Relaxed point defects in SrSc2S4 (Pnma)

Each is one defect in a periodic cell, named by the atoms that it adds and removes. Nearby atoms may have rearranged, and its site needn't be the most stable one. Unless it was free, the lattice is the bulk crystal's, which may come from another functional.

S in place of one Sr atom (S49Sc24Sr11, charge -2), loosely relaxed in r2SCAN+rVV10:
84
Lattice="0 -11.3393 0 -11.638 0 0 0 0 -13.6622" pbc="T T T"
S -4.414 -10.353 -13.32
S -4.409 -6.585 -13.301
S -4.453 -2.849 -13.272
S -0.993 -10.366 -12.693
S -0.995 -2.856 -12.661
S -1.005 -6.593 -12.642
Sc -6.779 -10.377 -12.346
Sc -6.773 -6.593 -12.333
Sc -6.789 -2.815 -12.342
Sc -10.942 -8.504 -12.203
Sc -10.942 -0.919 -12.223
Sc -10.934 -4.729 -12.134
S -9.27 -10.389 -11.491
S -9.265 -6.609 -11.466
S -9.277 -2.821 -11.481
Sr -3.034 -0.928 -11.451
Sr -3.021 -8.494 -11.44
Sr -3.045 -4.714 -11.413
S -6.145 -8.489 -10.739
S -6.162 -4.706 -10.729
S -6.15 -0.924 -10.743
S -0.312 -8.51 -9.814
S -0.319 -4.72 -9.788
S -0.317 -0.932 -9.828
S -3.46 -10.386 -9.093
Sr -8.853 -8.499 -9.118
S -3.451 -6.605 -9.067
Sr -8.852 -4.713 -9.116
S -3.45 -2.82 -9.068
Sr -8.857 -0.935 -9.124
Sc -5.112 -4.713 -8.353
Sc -5.116 -8.504 -8.334
Sc -5.121 -0.923 -8.334
Sc -0.983 -10.394 -8.172
Sc -0.948 -6.642 -8.183
Sc -0.941 -2.8 -8.189
S -6.838 -10.381 -7.879
S -6.834 -6.595 -7.902
S -6.834 -2.83 -7.901
S -10.213 -10.389 -7.249
S -10.2 -6.596 -7.233
S -10.198 -2.833 -7.226
S -1.43 -8.506 -6.525
S -1.439 -4.732 -6.483
S -1.423 -0.944 -6.529
S -4.818 -8.485 -5.851
S -4.821 -0.937 -5.855
S -4.802 -4.723 -5.837
Sc -10.72 -8.51 -5.526
Sc -10.7 -4.726 -5.522
Sc -10.717 -0.905 -5.528
Sc -6.51 -6.629 -5.387
Sc -6.499 -2.794 -5.386
Sc -6.441 -10.376 -5.33
S -8.206 -8.482 -4.725
S -8.19 -4.707 -4.675
S -8.194 -0.942 -4.7
Sr -2.781 -6.774 -4.558
Sr -2.783 -2.76 -4.635
S -11.223 -10.373 -3.914
S -11.324 -6.613 -3.911
S -11.342 -2.816 -3.917
S -2.747 -0.248 -3.071
S -5.515 -6.58 -2.969
S -5.466 -2.814 -2.974
S -5.758 -10.297 -2.902
Sr -8.663 -10.382 -2.307
Sr -8.59 -6.636 -2.34
Sr -8.552 -2.81 -2.319
S -2.342 -4.719 -2.231
S -2.408 -8.388 -2.045
Sc -0.84 -10.402 -1.665
Sc -0.7 -6.652 -1.504
Sc -0.517 -3.022 -1.519
Sc -4.925 -8.477 -1.378
Sc -4.857 -4.698 -1.36
Sc -4.846 -0.864 -1.436
S -2.299 -1.229 -1.303
S -10.657 -8.523 -1.064
S -10.614 -0.969 -1.077
S -10.523 -4.805 -0.992
S -7.301 -8.465 -0.355
S -7.247 -4.713 -0.409
S -7.244 -0.928 -0.393

S in place of one Sr atom (S49Sc24Sr11, charge -4), relaxed in r2SCAN+rVV10:
84
Lattice="0 -11.3393 0 -11.638 0 0 0 0 -13.6622" pbc="T T T"
S -4.402 -10.453 -13.358
S -4.431 -6.568 -13.262
S -4.414 -2.868 -13.289
S -1.003 -10.397 -12.742
S -0.982 -2.851 -12.607
S -0.899 -6.52 -12.504
Sc -6.76 -10.392 -12.39
Sc -6.759 -6.647 -12.375
Sc -6.764 -2.861 -12.323
Sc -10.939 -8.52 -12.212
Sc -10.947 -0.908 -12.238
Sc -10.889 -4.692 -12.124
Sr -2.996 -8.502 -11.559
S -9.258 -10.392 -11.49
S -9.238 -6.628 -11.467
Sr -3 -0.938 -11.469
Sr -3.027 -4.724 -11.412
S -9.242 -2.811 -11.438
S -6.133 -8.528 -10.765
S -6.128 -0.948 -10.751
S -6.154 -4.748 -10.724
S -0.299 -8.518 -9.808
S -0.307 -0.942 -9.808
S -0.285 -4.706 -9.743
S -3.45 -10.399 -9.12
Sr -8.849 -8.511 -9.125
S -3.441 -6.628 -9.092
Sr -8.848 -4.733 -9.111
S -3.439 -2.841 -9.073
Sr -8.855 -0.949 -9.121
Sc -5.112 -8.522 -8.371
Sc -5.104 -4.741 -8.351
Sc -5.111 -0.946 -8.353
Sc -0.977 -10.396 -8.172
Sc -0.945 -6.633 -8.167
Sc -0.94 -2.822 -8.154
S -6.834 -10.411 -7.9
S -6.832 -6.615 -7.913
S -6.832 -2.857 -7.917
S -10.206 -10.402 -7.252
S -10.192 -6.613 -7.223
S -10.193 -2.854 -7.217
S -1.414 -8.503 -6.539
S -1.436 -0.946 -6.521
S -1.447 -4.745 -6.446
S -4.843 -8.514 -5.909
S -4.826 -0.989 -5.873
S -4.779 -4.745 -5.843
Sc -10.715 -8.529 -5.518
Sc -10.711 -4.741 -5.495
Sc -10.728 -0.938 -5.525
Sc -6.46 -6.661 -5.385
Sc -6.499 -2.848 -5.396
Sc -6.445 -10.424 -5.331
S -8.221 -0.991 -4.758
S -8.192 -8.507 -4.712
S -8.184 -4.756 -4.678
Sr -2.776 -2.678 -4.516
Sr -2.722 -7.002 -4.338
S -11.224 -10.405 -3.934
S -11.304 -6.636 -3.88
S -11.315 -2.839 -3.908
S -3.007 -9.795 -3.459
S -5.472 -6.657 -2.98
S -5.517 -2.898 -2.977
S -5.933 -10.592 -2.9
Sr -8.749 -10.406 -2.276
Sr -8.565 -6.649 -2.306
Sr -8.586 -2.81 -2.334
S -2.32 -4.706 -2.208
Sc -1.134 -10.228 -1.868
S -2.407 -1.176 -1.926
Sc -4.675 -8.741 -1.664
Sc -0.647 -2.83 -1.473
Sc -0.548 -6.484 -1.387
Sc -4.818 -4.779 -1.355
Sc -4.911 -0.999 -1.396
S -2.313 -8.037 -1.31
S -10.647 -0.947 -1.064
S -10.616 -8.477 -1.047
S -10.485 -4.65 -0.967
S -7.182 -8.53 -0.434
S -7.227 -4.74 -0.415
S -7.297 -1.003 -0.337

S in place of one Sr atom (S49Sc24Sr11, charge -1, atomic moments summing to 0.7 μB), loosely relaxed in r2SCAN+rVV10:
84
Lattice="0 -11.3393 0 -11.638 0 0 0 0 -13.6622" pbc="T T T"
S -4.439 -10.391 -13.285
S -4.412 -6.586 -13.294
S -4.411 -2.809 -13.306
S -1.02 -10.376 -12.686
S -1.021 -2.838 -12.676
S -1.01 -6.593 -12.638
Sc -6.796 -10.362 -12.291
Sc -6.775 -6.595 -12.331
Sc -6.788 -2.847 -12.303
Sc -10.955 -8.499 -12.183
Sc -10.953 -0.924 -12.218
Sc -10.944 -4.726 -12.14
S -9.284 -10.385 -11.479
S -9.27 -6.609 -11.48
S -9.279 -2.829 -11.479
Sr -3.037 -8.494 -11.424
Sr -3.042 -4.716 -11.405
Sr -3.034 -0.933 -11.402
S -6.154 -8.482 -10.722
S -6.14 -4.717 -10.723
S -6.156 -0.939 -10.728
S -0.32 -8.51 -9.81
S -0.317 -4.732 -9.794
S -0.316 -0.942 -9.832
S -3.463 -10.388 -9.077
Sr -8.855 -8.498 -9.117
S -3.453 -6.606 -9.055
Sr -8.846 -4.724 -9.12
S -3.452 -2.837 -9.055
Sr -8.857 -0.943 -9.125
Sc -5.112 -8.507 -8.315
Sc -5.111 -4.722 -8.322
Sc -5.117 -0.938 -8.324
Sc -0.979 -10.402 -8.179
Sc -0.96 -6.645 -8.179
Sc -0.943 -2.823 -8.2
S -6.834 -10.39 -7.869
S -6.836 -6.603 -7.889
S -6.836 -2.84 -7.895
S -10.209 -10.393 -7.246
S -10.201 -6.6 -7.231
S -10.193 -2.853 -7.228
S -1.407 -0.962 -6.563
S -1.429 -8.52 -6.51
S -1.447 -4.737 -6.478
S -4.822 -8.5 -5.831
S -4.805 -4.734 -5.81
S -4.817 -0.959 -5.844
Sc -10.719 -8.486 -5.554
Sc -10.702 -0.95 -5.562
Sc -10.713 -4.733 -5.511
Sc -6.513 -6.637 -5.376
Sc -6.509 -2.815 -5.385
Sc -6.433 -10.4 -5.342
S -8.201 -8.52 -4.677
S -8.201 -4.721 -4.669
S -8.191 -0.946 -4.68
Sr -2.786 -6.776 -4.551
Sr -2.782 -2.754 -4.625
S -11.198 -10.392 -3.911
S -11.328 -6.624 -3.904
S -11.352 -2.818 -3.913
S -2.25 -0.005 -3.484
S -5.517 -6.609 -2.954
S -5.505 -2.803 -2.956
S -5.567 -10.391 -2.906
Sr -8.602 -10.391 -2.293
Sr -8.591 -6.622 -2.325
Sr -8.601 -2.828 -2.324
S -2.359 -4.714 -2.223
S -2.401 -8.367 -1.999
S -2.449 -1.08 -1.747
Sc -0.773 -10.296 -1.6
Sc -0.697 -6.615 -1.494
Sc -0.582 -2.975 -1.503
Sc -4.872 -4.712 -1.372
Sc -4.905 -8.496 -1.348
Sc -5.079 -0.913 -1.305
S -10.67 -0.942 -1.086
S -10.625 -8.498 -1.05
S -10.557 -4.758 -1.008
S -7.281 -8.484 -0.361
S -7.25 -4.71 -0.393
S -7.363 -0.948 -0.323

S in place of one Sr atom (S49Sc24Sr11, charge -3, atomic moments summing to 0.7 μB), loosely relaxed in r2SCAN+rVV10:
84
Lattice="0 -11.3393 0 -11.638 0 0 0 0 -13.6622" pbc="T T T"
S -4.398 -10.454 -13.342
S -4.422 -6.61 -13.29
S -4.41 -2.877 -13.294
S -1.007 -10.4 -12.719
S -0.942 -6.562 -12.571
S -0.996 -2.85 -12.629
Sc -6.762 -10.408 -12.374
Sc -6.759 -6.653 -12.369
Sc -6.77 -2.865 -12.325
Sc -10.933 -8.521 -12.21
Sc -10.946 -0.924 -12.219
Sc -10.919 -4.715 -12.144
S -9.256 -10.405 -11.491
Sr -3.026 -8.517 -11.489
S -9.247 -6.625 -11.475
S -9.256 -2.829 -11.455
Sr -3.034 -4.741 -11.412
Sr -3.021 -0.959 -11.445
S -6.15 -8.534 -10.751
S -6.156 -4.756 -10.727
S -6.144 -0.957 -10.742
S -0.323 -8.523 -9.818
S -0.302 -4.725 -9.773
S -0.322 -0.949 -9.813
S -3.451 -10.409 -9.1
Sr -8.864 -8.521 -9.127
S -3.444 -6.634 -9.073
Sr -8.856 -4.737 -9.113
S -3.443 -2.854 -9.06
Sr -8.862 -0.96 -9.119
Sc -5.118 -8.532 -8.353
Sc -5.109 -4.749 -8.346
Sc -5.113 -0.955 -8.343
Sc -0.977 -10.404 -8.166
Sc -0.941 -6.642 -8.179
Sc -0.939 -2.831 -8.173
S -6.837 -10.418 -7.89
S -6.836 -6.623 -7.907
S -6.829 -2.863 -7.905
S -10.207 -10.409 -7.247
S -10.194 -6.622 -7.225
S -10.197 -2.859 -7.222
S -1.419 -8.507 -6.538
S -1.448 -4.742 -6.461
S -1.432 -0.958 -6.522
S -4.835 -8.517 -5.88
S -4.818 -0.984 -5.856
S -4.771 -4.749 -5.835
Sc -10.717 -8.541 -5.522
Sc -10.712 -4.743 -5.509
Sc -10.721 -0.944 -5.523
Sc -6.481 -6.654 -5.385
Sc -6.5 -2.854 -5.385
Sc -6.445 -10.424 -5.331
S -8.189 -8.504 -4.706
S -8.198 -4.752 -4.679
S -8.206 -0.995 -4.746
Sr -2.739 -6.827 -4.479
Sr -2.763 -2.697 -4.538
S -11.218 -10.414 -3.922
S -11.3 -6.641 -3.896
S -11.301 -2.844 -3.908
S -2.894 -9.528 -3.281
S -5.47 -6.651 -2.984
S -5.51 -2.892 -2.976
S -5.835 -10.555 -2.904
Sr -8.693 -10.41 -2.303
Sr -8.559 -6.642 -2.312
Sr -8.584 -2.811 -2.337
S -2.34 -4.707 -2.211
S -2.41 -1.123 -2.01
Sc -0.961 -10.319 -1.748
Sc -4.755 -8.658 -1.544
Sc -0.537 -6.472 -1.45
Sc -0.671 -2.818 -1.496
S -2.297 -8.117 -1.445
Sc -4.838 -4.772 -1.363
Sc -4.918 -0.997 -1.384
S -10.608 -8.493 -1.054
S -10.666 -0.917 -1.069
S -10.502 -4.644 -0.989
S -7.205 -8.532 -0.421
S -7.234 -4.742 -0.405
S -7.299 -0.999 -0.347

S in place of one Sc atom (S49Sc23Sr12, charge +1), relaxed in r2SCAN+rVV10:
84
Lattice="0 -11.3393 0 -11.638 0 0 0 0 -13.6622" pbc="T T T"
S -4.387 -6.623 -13.301
S -4.384 -2.839 -13.301
S -4.5 -10.402 -13.126
S -1.052 -10.4 -12.652
S -0.982 -6.619 -12.625
S -0.982 -2.841 -12.626
Sc -6.804 -6.608 -12.427
Sc -6.799 -2.861 -12.422
Sc -10.894 -8.541 -12.166
Sc -10.916 -4.726 -12.168
Sc -10.893 -0.916 -12.167
S -6.403 -10.405 -12.071
S -9.245 -6.629 -11.459
S -9.243 -2.829 -11.461
S -9.3 -10.402 -11.429
Sr -2.936 -8.476 -11.376
Sr -3.009 -4.731 -11.424
Sr -2.932 -0.988 -11.374
S -6.123 -8.679 -10.805
S -6.129 -4.732 -10.771
S -6.127 -0.784 -10.807
S -0.314 -8.508 -9.771
S -0.307 -4.73 -9.777
S -0.311 -0.953 -9.771
Sr -8.897 -8.534 -9.086
S -3.457 -6.634 -9.057
Sr -8.848 -4.729 -9.108
S -3.46 -2.825 -9.057
Sr -8.9 -0.927 -9.082
S -3.427 -10.399 -9.046
Sc -5.115 -4.729 -8.392
Sc -5.046 -8.548 -8.252
Sc -0.922 -10.401 -8.163
Sc -0.935 -6.619 -8.182
Sc -0.937 -2.843 -8.182
Sc -5.047 -0.908 -8.25
S -6.798 -6.678 -7.956
S -6.799 -2.779 -7.955
S -6.801 -10.398 -7.852
S -10.204 -10.399 -7.17
S -10.204 -6.619 -7.191
S -10.205 -2.842 -7.189
S -1.445 -8.509 -6.466
S -1.457 -4.73 -6.477
S -1.446 -0.951 -6.465
S -4.835 -4.732 -5.867
S -4.804 -8.514 -5.78
S -4.804 -0.947 -5.779
Sc -10.71 -8.504 -5.468
Sc -10.721 -4.732 -5.488
Sc -10.711 -0.954 -5.467
Sc -6.542 -6.617 -5.39
Sc -6.539 -2.845 -5.392
Sc -6.539 -10.4 -5.308
S -8.198 -4.729 -4.695
S -8.193 -8.51 -4.648
Sr -2.789 -6.615 -4.557
Sr -2.789 -2.844 -4.559
S -8.193 -0.951 -4.649
Sr -2.776 -10.399 -4.533
S -11.333 -10.398 -3.878
S -11.35 -6.618 -3.88
S -11.348 -2.843 -3.881
S -5.507 -6.589 -2.993
S -5.51 -2.872 -2.991
S -5.502 -10.401 -2.927
Sr -8.633 -6.621 -2.31
Sr -8.627 -2.837 -2.306
Sr -8.585 -10.399 -2.204
S -2.373 -4.728 -2.191
S -2.41 -8.527 -2.139
S -2.41 -0.938 -2.138
Sc -0.698 -10.404 -1.497
Sc -0.71 -6.631 -1.477
Sc -0.703 -2.837 -1.477
Sc -4.943 -8.433 -1.395
Sc -4.845 -4.729 -1.365
Sc -4.939 -1.025 -1.391
S -10.632 -8.511 -1.027
S -10.63 -4.733 -1.028
S -10.629 -0.95 -1.029
S -7.24 -8.468 -0.392
S -7.259 -4.732 -0.419
S -7.235 -0.988 -0.381

S in place of one Sc atom (S49Sc23Sr12, charge -1), loosely relaxed in r2SCAN+rVV10:
84
Lattice="0 -11.3393 0 -11.638 0 0 0 0 -13.6622" pbc="T T T"
S -4.365 -10.404 -13.257
S -4.37 -6.625 -13.315
S -4.371 -2.83 -13.294
S -0.981 -10.404 -12.627
S -0.984 -6.625 -12.601
S -0.988 -2.83 -12.605
Sc -6.747 -10.411 -12.324
Sc -6.731 -6.595 -12.335
Sc -6.72 -2.812 -12.297
Sc -10.905 -8.516 -12.157
Sc -10.907 -0.942 -12.161
Sc -10.918 -4.722 -12.134
S -9.241 -6.624 -11.457
S -9.244 -2.84 -11.451
S -9.24 -10.397 -11.43
Sr -2.987 -8.517 -11.436
Sr -3.024 -4.737 -11.435
Sr -3.012 -0.952 -11.4
S -6.095 -8.478 -10.763
S -6.107 -4.721 -10.715
S -6.104 -0.931 -10.677
S -0.287 -4.746 -9.755
S -0.277 -0.945 -9.752
S -0.272 -8.519 -9.746
Sr -8.824 -8.508 -9.059
S -3.412 -6.611 -9.059
Sr -8.828 -4.737 -9.085
S -3.381 -2.907 -9.07
Sr -8.86 -0.984 -9.074
S -3.378 -10.404 -9.043
Sc -5.045 -8.464 -8.478
Sc -5.11 -4.735 -8.306
Sc -4.952 -1.082 -8.263
S -6.671 -10.502 -8.151
Sc -0.924 -6.634 -8.154
Sc -0.905 -2.841 -8.151
Sc -0.91 -10.409 -8.135
S -6.806 -6.609 -7.893
S -6.802 -2.853 -7.862
S -10.207 -6.629 -7.16
S -10.191 -2.866 -7.181
S -10.133 -10.368 -7.129
S -1.45 -4.745 -6.468
S -1.401 -0.953 -6.46
S -1.535 -8.509 -6.427
S -6.953 -9.659 -6.23
S -5.09 -8.715 -5.918
S -4.847 -4.802 -5.792
S -4.753 -1.058 -5.833
Sc -10.71 -4.726 -5.452
Sc -10.722 -8.478 -5.393
Sc -10.632 -0.975 -5.42
Sc -6.675 -6.588 -5.309
Sc -6.533 -2.751 -5.312
S -8.225 -4.701 -4.612
Sr -2.812 -2.865 -4.567
S -8.274 -1.078 -4.582
Sr -2.915 -10.46 -4.545
Sr -2.811 -6.602 -4.502
S -8.388 -8.256 -4.374
S -11.357 -10.412 -3.878
S -11.428 -6.572 -3.856
S -11.395 -2.864 -3.866
S -5.503 -6.641 -2.965
S -5.474 -10.406 -2.92
S -5.503 -2.845 -2.928
Sr -8.486 -10.403 -2.422
Sr -8.626 -2.829 -2.257
S -2.369 -8.515 -2.181
S -2.368 -0.96 -2.17
Sr -8.639 -6.559 -2.14
S -2.383 -4.732 -2.147
Sc -0.685 -10.406 -1.504
Sc -0.71 -6.637 -1.461
Sc -0.71 -2.827 -1.476
Sc -4.889 -8.571 -1.374
Sc -4.88 -4.732 -1.358
Sc -4.882 -0.898 -1.369
S -10.623 -8.519 -1.012
S -10.649 -4.717 -0.989
S -10.615 -0.942 -1.017
S -7.252 -8.514 -0.347
S -7.241 -4.699 -0.337
S -7.253 -0.942 -0.344

S in place of one Sc atom (S49Sc23Sr12, charge -3), loosely relaxed in r2SCAN+rVV10:
84
Lattice="0 -11.3393 0 -11.638 0 0 0 0 -13.6622" pbc="T T T"
S -4.381 -6.639 -13.286
S -4.374 -2.871 -13.299
S -4.374 -10.413 -13.228
S -1.021 -10.416 -12.64
S -1.022 -6.637 -12.615
S -1.02 -2.846 -12.629
Sc -6.758 -10.426 -12.301
Sc -6.748 -6.65 -12.32
Sc -6.744 -2.857 -12.34
Sc -10.951 -8.53 -12.17
Sc -10.947 -0.956 -12.177
Sc -10.954 -4.739 -12.145
S -9.282 -10.418 -11.477
S -9.279 -6.638 -11.475
S -9.274 -2.862 -11.496
Sr -3.057 -4.751 -11.381
Sr -3.063 -0.973 -11.366
Sr -3.072 -8.528 -11.327
S -6.106 -1.027 -10.78
S -6.132 -8.5 -10.735
S -6.145 -4.746 -10.729
S -0.314 -8.531 -9.783
S -0.326 -4.735 -9.779
S -0.326 -0.958 -9.786
Sr -8.859 -8.541 -9.087
Sr -8.851 -4.741 -9.104
Sr -8.882 -1.004 -9.113
S -3.454 -10.43 -9.012
S -3.47 -6.637 -9.048
S -3.448 -2.865 -9.043
Sc -5.111 -4.758 -8.299
Sc -5.172 -0.949 -8.278
S -6.915 -10.535 -8.161
Sc -0.949 -10.417 -8.155
Sc -5.309 -8.644 -8.217
Sc -0.985 -6.633 -8.183
Sc -0.97 -2.838 -8.169
S -6.856 -6.588 -7.879
S -6.856 -2.878 -7.867
S -10.21 -10.409 -7.181
S -10.234 -6.607 -7.211
S -10.229 -2.869 -7.204
S -1.386 -8.501 -6.481
S -1.451 -4.731 -6.479
S -1.413 -0.965 -6.464
S -4.173 -8.435 -6.028
S -4.843 -4.737 -5.788
S -4.773 -1.026 -5.837
S -6.124 -8.982 -5.609
Sc -10.69 -4.736 -5.473
Sc -10.634 -0.972 -5.456
Sc -10.698 -8.496 -5.445
Sc -6.588 -6.639 -5.313
Sc -6.526 -2.732 -5.336
S -8.231 -4.717 -4.619
Sr -2.836 -2.841 -4.581
S -8.273 -1.047 -4.608
Sr -2.837 -10.482 -4.533
Sr -2.733 -6.535 -4.47
S -8.491 -8.304 -4.448
S -11.372 -10.426 -3.886
S -11.425 -6.569 -3.857
S -11.397 -2.868 -3.88
S -5.413 -10.427 -2.872
S -5.465 -6.659 -2.95
S -5.499 -2.855 -2.923
Sr -8.467 -10.41 -2.467
Sr -8.615 -2.838 -2.298
S -2.346 -8.525 -2.165
Sr -8.642 -6.588 -2.219
S -2.363 -0.971 -2.15
S -2.382 -4.721 -2.12
Sc -0.671 -10.415 -1.504
Sc -0.7 -6.644 -1.469
Sc -0.704 -2.835 -1.494
Sc -4.867 -8.579 -1.351
Sc -4.889 -4.754 -1.35
Sc -4.878 -0.926 -1.34
S -10.615 -8.527 -1.02
S -10.64 -4.727 -0.997
S -10.609 -0.956 -1.025
S -7.252 -8.536 -0.37
S -7.256 -4.749 -0.37
S -7.262 -0.956 -0.373

S in place of one Sc atom (S49Sc23Sr12, charge -2, atomic moments summing to 0.7 μB), loosely relaxed in r2SCAN+rVV10:
84
Lattice="0 -11.3393 0 -11.638 0 0 0 0 -13.6622" pbc="T T T"
S -4.379 -6.628 -13.306
S -4.385 -2.856 -13.292
S -4.374 -10.415 -13.246
S -1.005 -10.412 -12.631
S -1.009 -6.63 -12.612
S -1.007 -2.842 -12.62
Sc -6.762 -10.423 -12.327
Sc -6.744 -6.62 -12.34
Sc -6.742 -2.831 -12.308
Sc -10.933 -8.521 -12.167
Sc -10.928 -0.953 -12.167
Sc -10.938 -4.731 -12.141
S -9.265 -10.407 -11.451
S -9.261 -6.629 -11.472
S -9.265 -2.847 -11.459
Sr -3.035 -8.521 -11.388
Sr -3.049 -4.74 -11.402
Sr -3.044 -0.967 -11.384
S -6.125 -8.494 -10.774
S -6.134 -4.736 -10.721
S -6.128 -0.964 -10.716
S -0.304 -8.526 -9.774
S -0.316 -4.74 -9.773
S -0.301 -0.958 -9.774
Sr -8.864 -8.515 -9.087
S -3.451 -6.627 -9.062
Sr -8.841 -4.739 -9.092
Sr -8.851 -0.967 -9.072
S -3.419 -10.421 -9.05
S -3.434 -2.866 -9.049
Sc -5.184 -8.555 -8.391
Sc -5.11 -4.74 -8.299
Sc -5.086 -0.976 -8.255
Sc -0.933 -10.421 -8.155
Sc -0.964 -6.633 -8.178
Sc -0.946 -2.843 -8.166
S -6.803 -10.439 -8.076
S -6.828 -6.61 -7.895
S -6.834 -2.857 -7.867
S -10.191 -10.387 -7.165
S -10.228 -6.622 -7.196
S -10.214 -2.868 -7.201
S -1.452 -8.509 -6.466
S -1.456 -4.741 -6.479
S -1.406 -0.97 -6.467
S -4.38 -8.575 -5.999
S -4.862 -4.776 -5.789
S -4.763 -1.033 -5.825
S -6.354 -9.143 -5.672
Sc -10.701 -4.738 -5.468
Sc -10.742 -8.493 -5.435
Sc -10.63 -0.977 -5.446
Sc -6.64 -6.667 -5.333
Sc -6.528 -2.745 -5.332
S -8.223 -4.731 -4.633
Sr -2.833 -2.867 -4.579
S -8.264 -1.049 -4.609
Sr -2.812 -10.504 -4.516
Sr -2.792 -6.586 -4.502
S -8.513 -8.291 -4.393
S -11.369 -10.429 -3.881
S -11.447 -6.572 -3.865
S -11.396 -2.871 -3.879
S -5.504 -6.668 -2.971
S -5.422 -10.423 -2.894
S -5.51 -2.856 -2.929
Sr -8.48 -10.418 -2.444
Sr -8.625 -2.84 -2.298
S -2.358 -8.529 -2.167
Sr -8.646 -6.57 -2.18
S -2.39 -4.735 -2.139
S -2.363 -0.977 -2.144
Sc -0.67 -10.417 -1.493
Sc -0.71 -6.647 -1.472
Sc -0.706 -2.841 -1.488
Sc -4.879 -8.578 -1.364
Sc -4.89 -4.749 -1.362
Sc -4.881 -0.922 -1.353
S -10.619 -8.527 -1.018
S -10.647 -4.727 -0.995
S -10.609 -0.957 -1.021
S -7.26 -8.528 -0.367
S -7.254 -4.716 -0.357
S -7.262 -0.958 -0.367

Sr in place of one S atom (S47Sc24Sr13, charge +2), loosely relaxed in r2SCAN+rVV10:
84
Lattice="0 -11.3393 0 -11.638 0 0 0 0 -13.6622" pbc="T T T"
S -4.002 -10.393 -13.389
S -4.422 -6.63 -13.29
S -4.419 -2.814 -13.289
Sr -9.228 -10.398 -12.884
S -1.183 -6.473 -12.678
S -1.184 -2.987 -12.684
S -0.766 -10.402 -12.509
Sc -6.143 -10.399 -12.354
Sc -6.775 -6.607 -12.298
Sc -6.774 -2.849 -12.299
Sc -10.951 -4.726 -12.147
Sc -11.25 -1.312 -12.053
Sc -11.249 -8.147 -12.046
S -9.273 -6.655 -11.468
S -9.273 -2.796 -11.465
Sr -3.026 -8.471 -11.304
Sr -3.153 -4.727 -11.327
Sr -3.022 -0.976 -11.303
S -6.123 -8.524 -10.717
S -6.171 -4.727 -10.703
S -6.13 -0.934 -10.715
S -0.333 -4.725 -9.758
S -0.355 -8.5 -9.7
S -0.354 -0.955 -9.703
Sr -8.878 -4.727 -9.106
S -3.46 -10.397 -9.006
Sr -8.889 -8.505 -9.046
S -3.462 -6.614 -8.982
S -3.461 -2.837 -8.981
Sr -8.89 -0.95 -9.043
Sc -5.12 -8.505 -8.292
Sc -5.136 -4.728 -8.294
Sc -5.121 -0.953 -8.292
Sc -0.993 -10.396 -8.103
Sc -0.959 -6.583 -8.125
Sc -0.958 -2.867 -8.124
S -6.838 -10.395 -7.875
S -6.845 -6.62 -7.868
S -6.846 -2.833 -7.868
S -10.237 -10.396 -7.173
S -10.214 -6.612 -7.173
S -10.215 -2.841 -7.17
S -1.449 -8.5 -6.426
S -1.439 -4.727 -6.412
S -1.448 -0.953 -6.425
S -4.811 -8.496 -5.795
S -4.825 -4.727 -5.792
S -4.812 -0.958 -5.796
Sc -10.714 -8.507 -5.464
Sc -10.682 -4.728 -5.464
Sc -10.712 -0.944 -5.464
Sc -6.481 -10.395 -5.386
Sc -6.536 -6.605 -5.352
Sc -6.537 -2.847 -5.35
S -8.187 -8.498 -4.691
S -8.186 -0.953 -4.689
Sr -2.786 -10.396 -4.555
Sr -2.804 -6.609 -4.563
S -8.192 -4.727 -4.609
Sr -2.805 -2.841 -4.563
S -11.304 -6.624 -3.858
S -11.303 -2.829 -3.86
S -11.308 -10.396 -3.828
S -5.476 -10.395 -2.957
S -5.522 -6.613 -2.939
S -5.521 -2.837 -2.937
Sr -8.563 -10.395 -2.522
Sr -8.593 -6.63 -2.255
Sr -8.592 -2.822 -2.256
S -2.331 -8.496 -2.212
S -2.395 -4.727 -2.206
S -2.329 -0.957 -2.213
Sc -0.702 -6.568 -1.537
Sc -0.698 -2.889 -1.54
Sc -0.714 -10.399 -1.438
Sc -4.794 -8.462 -1.419
Sc -4.79 -0.987 -1.419
Sc -4.889 -4.724 -1.32
S -10.613 -4.73 -1.013
S -10.611 -8.491 -0.919
S -10.61 -0.965 -0.921
S -7.268 -4.727 -0.353
S -7.167 -8.63 -0.325
S -7.167 -0.828 -0.327
